Relaxed crystal structures

HgCdS2 (P-4m2), relaxed in r2SCAN+rVV10:
{"group": "P-4m2", "cell": {"a": 4.16, "c": 5.85}, "sites": [["Cd", "1a", 0, 0, 0], ["Hg", "1c", 0.5, 0.5, 0.5], ["S", "2g", 0, 0.5, 0.2467]]}

HgCd3Se4 (P63mc), relaxed in r2SCAN+rVV10:
{"group": "P6_3mc", "cell": {"a": 8.643, "c": 7.064}, "sites": [["Hg", "2b", "1/3", "2/3", 0], ["Cd", "6c", 0.8332, 0.1668, -0.0009], ["Se", "2b", "1/3", "2/3", 0.3773], ["Se", "6c", 0.8343, 0.1657, 0.3736]]}
